Crystal record: Rb4IBr3F4 (Amm2)

This crystal was modelled from CsIF (I4/mmm; itself a constructed crystal) by replacing Cs by Rb, then replacing 75% of the I by Br in an ordered pattern.

How was it computed?
Structure relaxed by HSE06 in the program VASP. Relaxed separately: r2SCAN (VASP) and the machine-learned potential SevenNet-l3i5.

Computing times, on virtual CPUs of a shared Intel Xeon server
Method | k-points | One run
HSE06 (VASP) | 2×2×2 | 3.9 min on 6 CPUs
r2SCAN (VASP) | 4×4×4 | 4.5 min on 6 CPUs
r2SCAN-L (VASP) | 4×4×4 | 3.7 min on 4 CPUs
HSEsol (VASP) | 2×3×2 | 2.1 min on 12 CPUs
SevenNet-l3i5 | n/a | under 1 s on 1 CPU
One run is the wall time to compute the 12-atom cell from scratch, at fixed geometry with those k-points, plus any analysis of its bands, orbitals and charges, which differs between methods. Semilocal runs correct the energies, forces and stresses of HSE06 (VASP) for a coarse k-mesh, and a single run's time leaves them out.

Spin-orbit coupling is left out of the properties listed below, though the crystal holds I. The formation energy's elemental references include the Br2 molecule and the I2 molecule. The HSE06 k-mesh is coarse, which can put its gap about 0.1 eV off.

Where are the atoms?
data_Rb4IBr3F4
_symmetry_space_group_name_H-M 'Amm2'
_symmetry_Int_Tables_number 38
_cell_length_a 5.802
_cell_length_b 5.815
_cell_length_c 20.312
_cell_angle_alpha 90
_cell_angle_beta 90
_cell_angle_gamma 90
loop_
_atom_site_label
_atom_site_fract_x
_atom_site_fract_y
_atom_site_fract_z
F1 0 0 0.3044
F2 0.5 0 0.8156
F3 0.5 0 0.1839
F4 0 0 0.6816
Br1 0 0 0.4393
Br2 0.5 0 0.9448
Br3 0.5 0 0.0598
I1 0 0 0.5636
Rb1 0 0 0.1745
Rb2 0.5 0 0.6803
Rb3 0.5 0 0.3248
Rb4 0 0 0.8275

What is known of its stability?
At 0 K, SevenNet-l3i5 finds no imaginary vibration in a supercell of 48 atoms. Its HSE06 energy of mixing from RbIF and RbBrF in the I4/mmm structure is −8 meV/atom.

What does the calculation predict?
Band gap (eV): HSE06 gives 3.31, r2SCAN gives 2.25
Formation energy (eV/atom): HSE06 gives −1.883, r2SCAN gives −2.030, SevenNet-l3i5 gives −1.889
Volume per atom (Å³): HSE06 gives 28.56, r2SCAN gives 27.65, SevenNet-l3i5 gives 29.14
Bulk modulus (GPa): SevenNet-l3i5 gives 17

In HSE06 the gap is indirect; the valence edge is mainly Br p and I p; the conduction edge is mainly Br p.